Relaxed structures from a DFT study of these cases:
- a single Co adatom on α-cristobalite SiO2(101) with 4.9 F per nm²
- a 2-atom Co cluster on α-cristobalite SiO2(101) with 4.9 F per nm²
- a 3-atom Co cluster on α-cristobalite SiO2(101) with 4.9 F per nm²
- a 4-atom Co cluster on α-cristobalite SiO2(101) with 4.9 F per nm²
- a 5-atom Co cluster on α-cristobalite SiO2(101) with 4.9 F per nm²
- a 6-atom Co cluster on α-cristobalite SiO2(101) with 4.9 F per nm²

They can include metastable forms and reference structures, such as a clean host or a free molecule. Learned potentials proposed many of the starting structures, and made any amorphous part.

A slab (Co6F8H8O56Si32, net moment 14 μB), relaxed in r2SCAN+rVV10 with the first 40 atoms held:
110
Lattice="12.8567 0 0 -2.0524 12.6918 0 0 0 26.7" pbc="T T F"
H 7.08 2.814 2
H 3.353 5.987 2
H -0.375 9.16 2
H 8.755 12.333 2
H 1.73 0.184 2.474
H 10.859 3.357 2.474
H 7.132 6.53 2.474
H 3.405 9.703 2.474
O 5.86 1.102 3.332
O 2.133 4.275 3.332
O 11.262 7.448 3.332
O 7.535 10.621 3.332
Si 6.589 2.542 3.355
Si 2.862 5.715 3.355
Si -0.866 8.888 3.355
Si 8.264 12.061 3.355
Si 2.254 0.294 3.843
O 9.267 0.518 3.774
Si 11.383 3.467 3.843
O 5.539 3.691 3.774
Si 7.656 6.64 3.843
O 1.812 6.864 3.774
Si 3.929 9.813 3.843
O 10.941 10.037 3.774
O 0 2.816 3.898
O 9.129 5.989 3.898
O 5.402 9.162 3.898
O 1.675 12.335 3.898
Si 5.232 0.017 4.345
O 2.383 1.84 4.29
Si 1.505 3.19 4.345
O 11.512 5.013 4.29
Si 10.634 6.363 4.345
O 7.785 8.186 4.29
Si 6.907 9.536 4.345
O 4.058 11.359 4.29
O 7.806 2.578 4.414
O 4.078 5.75 4.414
O 0.351 8.923 4.414
O 9.48 12.096 4.414
Si 9.098 1.718 4.85
Si 5.375 4.892 4.848
Si 1.65 8.071 4.841
Si 10.776 11.236 4.844
O 10.408 2.669 4.869
O 6.681 5.848 4.868
O 2.961 9.013 4.864
O -0.779 12.194 4.869
O 5.278 0.591 5.847
O 1.553 3.841 5.826
O 10.697 7.009 5.827
O 6.957 10.177 5.83
O 8.863 1.152 6.345
O 5.184 4.307 6.341
O 1.442 7.481 6.325
O 10.562 10.629 6.331
O 0.419 2.016 7.28
Si 1.086 3.484 7.327
O 9.518 5.238 7.316
Si 10.236 6.678 7.332
Si 4.873 0.298 7.387
Si 6.559 9.908 7.368
O 5.906 8.439 7.461
O -0.016 10.309 7.646
O 2.318 11.478 7.578
O 11.047 0.675 7.7
O 3.658 7.034 7.697
Si -1.533 10.786 7.748
Si 9.567 1.287 7.797
O 3.793 1.442 7.773
O 7.334 3.814 7.807
Si 5.841 4.428 7.815
O -0.014 4.556 7.833
Si 2.146 7.607 7.771
O 9.166 7.782 7.825
O 5.504 11.01 7.87
O 6.176 0.529 8.329
Si 12.52 0.983 8.251
O 9.703 2.822 8.273
O 2.332 3.536 8.347
Si 8.825 4.162 8.292
O 5.967 5.968 8.288
O 11.502 6.737 8.338
Si 5.115 7.328 8.311
O 7.892 10.015 8.295
O -1.613 12.286 8.301
O 2.197 9.106 8.355
Si 1.315 10.622 8.593
Si 3.613 2.664 8.799
O 4.919 3.606 8.845
Si -0.091 5.843 8.802
O 1.286 6.669 8.778
Si 9.083 9.061 8.792
O 10.527 9.825 8.833
Si 5.32 12.283 8.847
O 8.726 0.458 8.89
F 0.804 12.111 9.349
F 12.463 1.603 9.698
F 8.808 4.759 9.749
F 4.976 7.836 9.796
F 3.369 2.141 10.26
F -0.334 5.378 10.286
F 8.824 8.607 10.273
F 5.016 11.775 10.301
Co 1.533 9.158 10.358
Co -0.877 9.329 10.527
Co 0.625 11.108 11.121
Co 0.231 7.993 12.004
Co 1.668 9.658 12.576
Co -0.639 10.037 12.675

A slab (Co6F8H8O56Si32, net moment 12 μB), relaxed in r2SCAN+rVV10 with the first 40 atoms held:
110
Lattice="12.8567 0 0 -2.0524 12.6918 0 0 0 26.7" pbc="T T F"
H 7.08 2.814 2
H 3.353 5.987 2
H -0.375 9.16 2
H 8.755 12.333 2
H 1.73 0.184 2.474
H 10.859 3.357 2.474
H 7.132 6.53 2.474
H 3.405 9.703 2.474
O 5.86 1.102 3.332
O 2.133 4.275 3.332
O 11.262 7.448 3.332
O 7.535 10.621 3.332
Si 6.589 2.542 3.355
Si 2.862 5.715 3.355
Si -0.866 8.888 3.355
Si 8.264 12.061 3.355
Si 2.254 0.294 3.843
O 9.267 0.518 3.774
Si 11.383 3.467 3.843
O 5.539 3.691 3.774
Si 7.656 6.64 3.843
O 1.812 6.864 3.774
Si 3.929 9.813 3.843
O 10.941 10.037 3.774
O 0 2.816 3.898
O 9.129 5.989 3.898
O 5.402 9.162 3.898
O 1.675 12.335 3.898
Si 5.232 0.017 4.345
O 2.383 1.84 4.29
Si 1.505 3.19 4.345
O 11.512 5.013 4.29
Si 10.634 6.363 4.345
O 7.785 8.186 4.29
Si 6.907 9.536 4.345
O 4.058 11.359 4.29
O 7.806 2.578 4.414
O 4.078 5.75 4.414
O 0.351 8.923 4.414
O 9.48 12.096 4.414
Si 9.102 1.718 4.846
Si 5.377 4.893 4.842
Si 1.648 8.063 4.844
O 10.407 2.672 4.866
O 6.68 5.848 4.866
O 2.952 9.019 4.865
Si 10.78 11.235 4.854
O -0.775 12.194 4.864
O 5.258 0.656 5.834
O 1.54 3.835 5.83
O 10.673 6.987 5.832
O 6.927 10.169 5.832
O 8.873 1.132 6.329
O 5.177 4.298 6.327
O 1.438 7.454 6.322
O 10.611 10.634 6.344
O 0.198 2.118 7.24
Si 4.706 0.368 7.322
Si 0.948 3.546 7.304
O 9.334 5.292 7.307
Si 10.093 6.719 7.312
O 5.593 8.469 7.299
Si 6.353 9.894 7.313
O 1.913 11.626 7.292
O -0.083 4.709 7.733
O 9.052 7.894 7.682
O 5.323 11.062 7.728
Si 9.49 1.287 7.817
O 3.659 1.521 7.759
Si 5.779 4.47 7.817
Si 2.044 7.607 7.812
Si -1.655 10.828 7.846
O 10.954 0.62 7.853
O 7.237 3.792 7.916
O 3.511 6.935 7.891
O -0.183 10.183 7.963
O 9.644 2.842 8.228
O 5.929 6.024 8.222
O 2.211 9.164 8.198
O -1.548 12.397 8.19
Si 12.454 1.025 8.269
Si 8.752 4.174 8.31
Si 5.013 7.345 8.296
Si 1.348 10.512 8.314
O 5.906 0.409 8.398
O 2.147 3.55 8.393
O 11.291 6.748 8.39
O 7.562 9.915 8.381
O 8.508 0.524 8.837
Si 3.485 2.754 8.778
O 4.767 3.715 8.819
Si -0.251 5.914 8.8
O 1.054 6.851 8.829
Si 8.871 9.071 8.769
O 10.188 10.013 8.822
Si 5.167 12.259 8.801
F 12.471 1.73 9.681
F 8.805 4.747 9.773
F 5.053 7.916 9.76
F 1.585 11.088 9.766
F -0.448 5.325 10.239
F 8.679 8.421 10.185
F 4.976 11.665 10.239
F 3.33 2.219 10.268
Co 10.59 10.416 11.037
Co 2.202 0.726 11.628
Co -0.197 11.164 11.555
Co 8.79 11.698 11.603
Co -1.96 12.576 11.647
Co -0.692 8.943 11.776

A slab (Co6F8H8O56Si32, net moment 14 μB), relaxed in r2SCAN+rVV10 with the first 40 atoms held:
110
Lattice="12.8567 0 0 -2.0524 12.6918 0 0 0 26.7" pbc="T T F"
H 7.08 2.814 2
H 3.353 5.987 2
H -0.375 9.16 2
H 8.755 12.333 2
H 1.73 0.184 2.474
H 10.859 3.357 2.474
H 7.132 6.53 2.474
H 3.405 9.703 2.474
O 5.86 1.102 3.332
O 2.133 4.275 3.332
O 11.262 7.448 3.332
O 7.535 10.621 3.332
Si 6.589 2.542 3.355
Si 2.862 5.715 3.355
Si -0.866 8.888 3.355
Si 8.264 12.061 3.355
Si 2.254 0.294 3.843
O 9.267 0.518 3.774
Si 11.383 3.467 3.843
O 5.539 3.691 3.774
Si 7.656 6.64 3.843
O 1.812 6.864 3.774
Si 3.929 9.813 3.843
O 10.941 10.037 3.774
O 0 2.816 3.898
O 9.129 5.989 3.898
O 5.402 9.162 3.898
O 1.675 12.335 3.898
Si 5.232 0.017 4.345
O 2.383 1.84 4.29
Si 1.505 3.19 4.345
O 11.512 5.013 4.29
Si 10.634 6.363 4.345
O 7.785 8.186 4.29
Si 6.907 9.536 4.345
O 4.058 11.359 4.29
O 7.806 2.578 4.414
O 4.078 5.75 4.414
O 0.351 8.923 4.414
O 9.48 12.096 4.414
Si 9.104 1.719 4.844
Si 5.377 4.892 4.848
Si 1.647 8.068 4.84
Si 10.776 11.237 4.845
O 10.408 2.675 4.866
O 6.681 5.844 4.865
O 2.953 9.018 4.867
O -0.775 12.192 4.864
O 5.25 0.636 5.839
O 1.547 3.828 5.83
O 10.719 6.967 5.847
O 6.927 10.152 5.836
O 8.901 1.134 6.332
O 5.181 4.296 6.335
O 1.411 7.483 6.323
O 10.562 10.643 6.322
Si 4.678 0.371 7.324
O 0.196 2.125 7.275
Si 0.965 3.54 7.301
O 9.284 5.364 7.311
Si 10.079 6.775 7.312
O 1.862 11.639 7.332
O 5.626 8.528 7.421
Si 6.42 9.94 7.358
O 3.634 1.541 7.715
O -0.086 4.706 7.697
O 9.165 8.018 7.679
O 5.372 11.128 7.706
Si 9.491 1.327 7.825
Si 5.746 4.476 7.84
O 3.515 6.998 7.826
Si 2.047 7.646 7.798
Si -1.722 10.817 7.819
O 10.953 0.656 7.934
O -0.254 10.138 7.915
O 7.222 3.827 7.962
O 9.65 2.897 8.186
O 2.156 9.191 8.245
O -1.53 12.383 8.196
Si 12.477 1.014 8.292
Si 8.741 4.218 8.301
O 5.863 6.023 8.256
Si 5.002 7.377 8.348
Si 1.255 10.521 8.32
O 5.878 0.416 8.401
O 2.146 3.572 8.397
O 7.642 10.035 8.39
O 11.256 6.695 8.472
O 8.478 0.613 8.85
Si 3.466 2.731 8.79
O 4.754 3.689 8.836
Si -0.214 5.892 8.766
O 1.061 6.852 8.808
Si 5.167 12.3 8.789
O 10.117 10.126 8.851
Si 8.753 8.959 8.984
F 7.475 7.847 9.501
F 12.57 1.599 9.752
F 8.87 4.773 9.777
F 4.845 7.861 9.838
F 1.297 11.082 9.789
F 3.264 2.132 10.225
F -0.426 5.314 10.223
F 4.983 11.692 10.224
Co 10.621 7.184 10.609
Co 10.222 9.477 10.742
Co 8.413 8.093 11.299
Co 11.461 8.405 12.342
Co 9.698 7.04 12.8
Co 9.404 9.399 12.88

A slab (Co6F8H8O56Si32, net moment 14 μB), relaxed in r2SCAN+rVV10 with the first 40 atoms held:
110
Lattice="12.8567 0 0 -2.0524 12.6918 0 0 0 26.7" pbc="T T F"
H 7.08 2.814 2
H 3.353 5.987 2
H -0.375 9.16 2
H 8.755 12.333 2
H 1.73 0.184 2.474
H 10.859 3.357 2.474
H 7.132 6.53 2.474
H 3.405 9.703 2.474
O 5.86 1.102 3.332
O 2.133 4.275 3.332
O 11.262 7.448 3.332
O 7.535 10.621 3.332
Si 6.589 2.542 3.355
Si 2.862 5.715 3.355
Si -0.866 8.888 3.355
Si 8.264 12.061 3.355
Si 2.254 0.294 3.843
O 9.267 0.518 3.774
Si 11.383 3.467 3.843
O 5.539 3.691 3.774
Si 7.656 6.64 3.843
O 1.812 6.864 3.774
Si 3.929 9.813 3.843
O 10.941 10.037 3.774
O 0 2.816 3.898
O 9.129 5.989 3.898
O 5.402 9.162 3.898
O 1.675 12.335 3.898
Si 5.232 0.017 4.345
O 2.383 1.84 4.29
Si 1.505 3.19 4.345
O 11.512 5.013 4.29
Si 10.634 6.363 4.345
O 7.785 8.186 4.29
Si 6.907 9.536 4.345
O 4.058 11.359 4.29
O 7.806 2.578 4.414
O 4.078 5.75 4.414
O 0.351 8.923 4.414
O 9.48 12.096 4.414
Si 5.375 4.894 4.84
Si 1.648 8.066 4.843
Si 10.777 11.241 4.842
Si 9.107 1.712 4.85
O 10.402 2.68 4.863
O 6.68 5.845 4.866
O 2.952 9.021 4.865
O -0.769 12.184 4.862
O 5.25 0.653 5.836
O 1.54 3.788 5.845
O 10.678 7.014 5.825
O 6.944 10.173 5.829
O 8.948 1.07 6.321
O 5.149 4.321 6.331
O 1.449 7.471 6.328
O 10.556 10.64 6.319
Si 4.722 0.396 7.336
O 9.362 5.31 7.272
Si 10.118 6.732 7.309
O 5.611 8.502 7.314
Si 6.388 9.918 7.318
Si 1.011 3.527 7.351
O 1.907 11.666 7.353
O 0.396 2.055 7.467
O -0.028 4.71 7.717
O 9.071 7.884 7.732
O 5.356 11.085 7.728
Si 9.565 1.274 7.811
O 3.698 1.567 7.783
O 7.252 3.835 7.837
Si 5.8 4.51 7.797
Si 2.05 7.635 7.818
Si -1.685 10.813 7.799
O 3.523 6.981 7.903
O -0.21 10.139 7.852
O 11.039 0.663 7.96
O 9.615 2.849 8.132
Si 8.764 4.184 8.25
O 5.944 6.061 8.209
O 2.196 9.194 8.222
Si 5.029 7.378 8.302
Si 1.287 10.517 8.293
O -1.536 12.351 8.253
O 5.943 0.439 8.387
O 2.257 3.68 8.393
O 11.322 6.739 8.384
O 7.597 9.934 8.385
Si 12.475 1.151 8.619
O 8.557 0.532 8.837
Si 3.549 2.822 8.773
Si -0.219 5.901 8.782
O 1.065 6.873 8.836
Si 8.905 9.088 8.792
O 10.214 10.017 8.829
Si 5.205 12.289 8.791
O 4.852 3.743 8.851
F 11.846 2.581 9.417
F 8.813 4.73 9.726
F 5.075 7.929 9.774
F 1.298 11.054 9.778
F -0.406 5.322 10.23
F 8.694 8.508 10.234
F 4.986 11.698 10.229
F 3.395 2.284 10.279
Co -1.469 12.614 10.294
Co -0.284 1.855 11.16
Co 1.959 1.321 11.591
Co 9.983 12.478 12.086
Co -0.719 12.061 12.561
Co 0.427 1.36 13.281

A slab (Co6F8H8O56Si32, net moment 14 μB), relaxed in PBEsol with the first 40 atoms held:
110
Lattice="12.8567 0 0 -2.0524 12.6918 0 0 0 26.7" pbc="T T F"
H 7.08 2.814 2
H 3.353 5.987 2
H -0.375 9.16 2
H 8.755 12.333 2
H 1.73 0.184 2.474
H 10.859 3.357 2.474
H 7.132 6.53 2.474
H 3.405 9.703 2.474
O 5.86 1.102 3.332
O 2.133 4.275 3.332
O 11.262 7.448 3.332
O 7.535 10.621 3.332
Si 6.589 2.542 3.355
Si 2.862 5.715 3.355
Si -0.866 8.888 3.355
Si 8.264 12.061 3.355
Si 2.254 0.294 3.843
O 9.267 0.518 3.774
Si 11.383 3.467 3.843
O 5.539 3.691 3.774
Si 7.656 6.64 3.843
O 1.812 6.864 3.774
Si 3.929 9.813 3.843
O 10.941 10.037 3.774
O 0 2.816 3.898
O 9.129 5.989 3.898
O 5.402 9.162 3.898
O 1.675 12.335 3.898
Si 5.232 0.017 4.345
O 2.383 1.84 4.29
Si 1.505 3.19 4.345
O 11.512 5.013 4.29
Si 10.634 6.363 4.345
O 7.785 8.186 4.29
Si 6.907 9.536 4.345
O 4.058 11.359 4.29
O 7.806 2.578 4.414
O 4.078 5.75 4.414
O 0.351 8.923 4.414
O 9.48 12.096 4.414
Si 9.106 1.718 4.859
O 10.413 2.676 4.881
Si 5.379 4.891 4.858
O 6.686 5.849 4.881
Si 1.652 8.063 4.857
O 2.959 9.021 4.882
Si 10.781 11.233 4.864
O -0.77 12.193 4.881
O 5.258 0.654 5.841
O 1.542 3.825 5.84
O 10.669 6.979 5.846
O 6.926 10.164 5.843
O 8.902 1.135 6.356
O 5.171 4.308 6.355
O 1.444 7.472 6.35
O 10.593 10.632 6.364
Si 4.679 0.411 7.334
O 0.129 2.195 7.319
Si 0.946 3.595 7.329
Si 10.091 6.757 7.342
Si 6.351 9.929 7.338
O 1.854 11.675 7.33
O 9.293 5.349 7.384
O 5.586 8.501 7.371
O 3.643 1.59 7.728
O -0.066 4.801 7.705
O 9.077 7.976 7.684
O 5.321 11.117 7.72
Si 9.478 1.324 7.865
Si 5.755 4.485 7.862
Si 2.042 7.654 7.851
Si -1.668 10.86 7.864
O 10.94 0.636 7.988
O 7.218 3.799 7.969
O 3.502 6.964 7.956
O -0.211 10.169 8.004
O 2.22 9.22 8.23
O -1.518 12.441 8.164
Si 12.458 1.053 8.333
O 9.649 2.887 8.258
O 5.928 6.045 8.265
O 5.872 0.444 8.427
O 2.133 3.601 8.43
Si 8.727 4.207 8.38
O 11.285 6.807 8.434
Si 5.01 7.369 8.372
O 7.563 9.985 8.413
Si 1.318 10.549 8.355
Si 3.46 2.766 8.831
Si -0.249 5.961 8.824
Si 8.869 9.125 8.801
Si 5.14 12.292 8.825
O 8.47 0.584 8.886
O 4.744 3.744 8.881
O 1.039 6.932 8.89
O 10.168 10.115 8.909
F 12.568 1.645 9.807
F 1.499 11.11 9.833
F 8.782 4.742 9.863
F 5.06 7.917 9.851
F -0.447 5.32 10.247
F 8.675 8.473 10.22
F 3.263 2.158 10.27
F 4.938 11.665 10.253
Co 10.69 10.665 11.115
Co 0.22 0.095 11.795
Co -0.124 11.338 11.767
Co -1.299 9.937 13.059
Co 9.851 11.377 13.075
Co -0.969 12.045 13.723

A slab (Co6F8H8O56Si32, net moment 14 μB), relaxed in rev-vdW-DF2 with the first 40 atoms held:
110
Lattice="12.8567 0 0 -2.0524 12.6918 0 0 0 26.7" pbc="T T F"
H 7.08 2.814 2
H 3.353 5.987 2
H -0.375 9.16 2
H 8.755 12.333 2
H 1.73 0.184 2.474
H 10.859 3.357 2.474
H 7.132 6.53 2.474
H 3.405 9.703 2.474
O 5.86 1.102 3.332
O 2.133 4.275 3.332
O 11.262 7.448 3.332
O 7.535 10.621 3.332
Si 6.589 2.542 3.355
Si 2.862 5.715 3.355
Si -0.866 8.888 3.355
Si 8.264 12.061 3.355
Si 2.254 0.294 3.843
O 9.267 0.518 3.774
Si 11.383 3.467 3.843
O 5.539 3.691 3.774
Si 7.656 6.64 3.843
O 1.812 6.864 3.774
Si 3.929 9.813 3.843
O 10.941 10.037 3.774
O 0 2.816 3.898
O 9.129 5.989 3.898
O 5.402 9.162 3.898
O 1.675 12.335 3.898
Si 5.232 0.017 4.345
O 2.383 1.84 4.29
Si 1.505 3.19 4.345
O 11.512 5.013 4.29
Si 10.634 6.363 4.345
O 7.785 8.186 4.29
Si 6.907 9.536 4.345
O 4.058 11.359 4.29
O 7.806 2.578 4.414
O 4.078 5.75 4.414
O 0.351 8.923 4.414
O 9.48 12.096 4.414
Si 9.104 1.715 4.866
O 10.415 2.674 4.892
Si 5.377 4.888 4.865
O 6.688 5.848 4.892
Si 1.65 8.06 4.864
O 2.961 9.02 4.892
Si 10.78 11.232 4.869
O -0.767 12.193 4.891
O 5.256 0.67 5.837
O 1.537 3.834 5.841
O 10.666 6.992 5.846
O 6.929 10.173 5.842
O 8.886 1.117 6.359
O 5.16 4.29 6.357
O 1.43 7.455 6.354
O 10.585 10.62 6.365
Si 4.66 0.401 7.322
O 0.145 2.156 7.299
Si 0.931 3.581 7.326
O 9.31 5.307 7.349
Si 10.075 6.742 7.335
O 5.589 8.469 7.334
Si 6.333 9.914 7.329
O 1.86 11.646 7.293
O 3.6 1.563 7.721
O -0.106 4.768 7.71
O 9.028 7.934 7.691
O 5.278 11.088 7.708
Si 9.475 1.282 7.87
Si 5.756 4.452 7.865
O 3.503 6.928 7.945
Si 2.038 7.623 7.856
Si -1.674 10.823 7.871
O 10.943 0.593 7.967
O 7.224 3.765 7.957
O -0.209 10.136 8.004
O 2.227 9.192 8.238
O -1.514 12.402 8.207
Si 12.461 1.024 8.324
O 9.653 2.847 8.273
O 5.934 6.016 8.274
Si 1.325 10.528 8.337
O 5.854 0.443 8.421
O 2.119 3.599 8.434
Si 8.737 4.178 8.363
O 11.266 6.8 8.437
Si 5.014 7.345 8.354
O 7.537 9.972 8.419
Si 3.438 2.744 8.831
Si -0.274 5.937 8.83
Si 8.844 9.1 8.804
Si 5.109 12.265 8.82
O 8.465 0.529 8.887
O 4.742 3.702 8.882
O 1.031 6.893 8.891
O 10.156 10.068 8.899
F 12.546 1.637 9.795
F 8.789 4.749 9.84
F 5.061 7.927 9.826
F 1.504 11.127 9.805
F 8.646 8.455 10.233
F 4.878 11.623 10.243
F 3.236 2.121 10.268
F -0.481 5.291 10.255
Co 10.69 10.575 11.292
Co 0.228 0.042 11.913
Co -0.091 11.277 11.864
Co -1.233 9.882 13.237
Co 9.894 11.331 13.274
Co -0.887 12.03 13.846

A slab (Co6F8H8O56Si32, net moment 14 μB), relaxed in PBEsol with the first 40 atoms held:
110
Lattice="12.8567 0 0 -2.0524 12.6918 0 0 0 26.7" pbc="T T F"
H 7.08 2.814 2
H 3.353 5.987 2
H -0.375 9.16 2
H 8.755 12.333 2
H 1.73 0.184 2.474
H 10.859 3.357 2.474
H 7.132 6.53 2.474
H 3.405 9.703 2.474
O 5.86 1.102 3.332
O 2.133 4.275 3.332
O 11.262 7.448 3.332
O 7.535 10.621 3.332
Si 6.589 2.542 3.355
Si 2.862 5.715 3.355
Si -0.866 8.888 3.355
Si 8.264 12.061 3.355
Si 2.254 0.294 3.843
O 9.267 0.518 3.774
Si 11.383 3.467 3.843
O 5.539 3.691 3.774
Si 7.656 6.64 3.843
O 1.812 6.864 3.774
Si 3.929 9.813 3.843
O 10.941 10.037 3.774
O 0 2.816 3.898
O 9.129 5.989 3.898
O 5.402 9.162 3.898
O 1.675 12.335 3.898
Si 5.232 0.017 4.345
O 2.383 1.84 4.29
Si 1.505 3.19 4.345
O 11.512 5.013 4.29
Si 10.634 6.363 4.345
O 7.785 8.186 4.29
Si 6.907 9.536 4.345
O 4.058 11.359 4.29
O 7.806 2.578 4.414
O 4.078 5.75 4.414
O 0.351 8.923 4.414
O 9.48 12.096 4.414
Si 9.107 1.718 4.856
O 10.414 2.676 4.882
Si 5.378 4.891 4.859
O 6.688 5.845 4.882
Si 1.651 8.066 4.852
O 2.959 9.02 4.884
Si 10.78 11.237 4.856
O -0.768 12.194 4.88
O 1.561 3.824 5.838
O 6.926 10.145 5.848
O 5.249 0.631 5.851
O 10.714 6.943 5.871
O 1.412 7.487 6.346
O 10.566 10.649 6.345
O 8.901 1.133 6.352
O 5.171 4.304 6.356
Si 4.68 0.38 7.347
O 0.176 2.151 7.308
Si 0.97 3.557 7.316
O 9.275 5.383 7.405
Si 10.099 6.778 7.362
Si 6.424 9.944 7.381
O 1.852 11.649 7.373
O 5.63 8.529 7.466
O 3.636 1.56 7.732
O -0.074 4.746 7.682
O 9.206 8.054 7.715
O 5.371 11.137 7.727
Si 2.055 7.655 7.827
Si -1.713 10.849 7.845
Si 9.495 1.332 7.851
Si 5.749 4.48 7.865
O 3.523 6.99 7.855
O 10.957 0.643 7.965
O 7.22 3.804 7.972
O -0.256 10.135 7.961
O 9.669 2.903 8.22
O -1.492 12.418 8.214
Si 12.478 1.031 8.334
O 5.891 6.028 8.297
O 2.175 9.203 8.281
O 5.881 0.435 8.432
O 2.145 3.595 8.429
Si 8.729 4.209 8.37
Si 5.007 7.376 8.4
O 7.649 10.055 8.419
Si 1.256 10.528 8.373
O 11.277 6.711 8.539
Si 3.466 2.743 8.825
Si -0.19 5.887 8.811
Si 5.17 12.307 8.823
O 8.484 0.624 8.893
O 4.756 3.708 8.883
O 1.078 6.87 8.862
O 10.106 10.205 8.904
Si 8.777 8.995 9.019
F 7.502 7.886 9.583
F 12.563 1.596 9.809
F 8.805 4.701 9.874
F 4.843 7.846 9.9
F 1.301 11.076 9.856
F -0.356 5.248 10.25
F 3.259 2.139 10.265
F 4.98 11.699 10.266
Co 10.676 7.364 10.651
Co 10.262 9.608 10.801
Co 8.608 8.107 11.298
Co -1.29 8.595 12.307
Co 9.944 7.134 12.781
Co 9.554 9.335 12.94

A slab (Co6F8H8O56Si32, net moment 14 μB), relaxed in rev-vdW-DF2 with the first 40 atoms held:
110
Lattice="12.8567 0 0 -2.0524 12.6918 0 0 0 26.7" pbc="T T F"
H 7.08 2.814 2
H 3.353 5.987 2
H -0.375 9.16 2
H 8.755 12.333 2
H 1.73 0.184 2.474
H 10.859 3.357 2.474
H 7.132 6.53 2.474
H 3.405 9.703 2.474
O 5.86 1.102 3.332
O 2.133 4.275 3.332
O 11.262 7.448 3.332
O 7.535 10.621 3.332
Si 6.589 2.542 3.355
Si 2.862 5.715 3.355
Si -0.866 8.888 3.355
Si 8.264 12.061 3.355
Si 2.254 0.294 3.843
O 9.267 0.518 3.774
Si 11.383 3.467 3.843
O 5.539 3.691 3.774
Si 7.656 6.64 3.843
O 1.812 6.864 3.774
Si 3.929 9.813 3.843
O 10.941 10.037 3.774
O 0 2.816 3.898
O 9.129 5.989 3.898
O 5.402 9.162 3.898
O 1.675 12.335 3.898
Si 5.232 0.017 4.345
O 2.383 1.84 4.29
Si 1.505 3.19 4.345
O 11.512 5.013 4.29
Si 10.634 6.363 4.345
O 7.785 8.186 4.29
Si 6.907 9.536 4.345
O 4.058 11.359 4.29
O 7.806 2.578 4.414
O 4.078 5.75 4.414
O 0.351 8.923 4.414
O 9.48 12.096 4.414
Si 9.105 1.714 4.863
O 10.415 2.676 4.892
Si 5.377 4.888 4.866
O 6.689 5.845 4.892
Si 1.648 8.063 4.859
O 2.961 9.018 4.894
Si 10.778 11.234 4.862
O -0.767 12.193 4.89
O 1.562 3.837 5.838
O 6.928 10.158 5.847
O 5.251 0.643 5.851
O 10.713 6.961 5.868
O 1.395 7.471 6.348
O 10.556 10.629 6.347
O 8.892 1.115 6.355
O 5.163 4.284 6.359
Si 4.667 0.374 7.341
O 0.177 2.131 7.279
Si 0.957 3.551 7.31
O 1.856 11.627 7.345
O 9.271 5.369 7.37
Si 10.086 6.779 7.354
O 5.629 8.51 7.438
Si 6.408 9.941 7.375
O 3.604 1.542 7.728
O -0.106 4.727 7.683
O 9.174 8.042 7.719
O 5.337 11.125 7.721
O 3.521 6.954 7.835
Si 2.051 7.626 7.828
Si -1.712 10.822 7.847
Si 9.497 1.307 7.855
Si 5.747 4.454 7.871
O 10.961 0.613 7.96
O 7.223 3.777 7.972
O -0.252 10.101 7.954
O 9.679 2.885 8.216
O -1.479 12.397 8.208
Si 12.487 1.011 8.317
O 5.895 6.008 8.298
O 2.187 9.179 8.279
O 5.861 0.433 8.44
O 2.127 3.589 8.434
Si 8.738 4.196 8.351
Si 5.005 7.357 8.38
O 7.625 10.06 8.427
Si 1.264 10.506 8.356
O 11.259 6.711 8.535
Si 3.446 2.726 8.829
Si -0.215 5.875 8.811
Si 5.15 12.294 8.827
O 8.478 0.601 8.897
O 4.749 3.679 8.887
O 1.07 6.843 8.865
O 10.103 10.185 8.908
Si 8.752 8.991 9.025
F 7.484 7.864 9.592
F 12.574 1.598 9.791
F 1.308 11.077 9.837
F 8.825 4.716 9.853
F 4.825 7.851 9.878
F 3.233 2.111 10.269
F -0.392 5.234 10.255
F 4.958 11.672 10.27
Co 10.62 7.327 10.753
Co 10.224 9.6 10.837
Co 8.539 8.116 11.364
Co -1.336 8.598 12.397
Co 9.851 7.155 12.896
Co 9.497 9.391 12.994
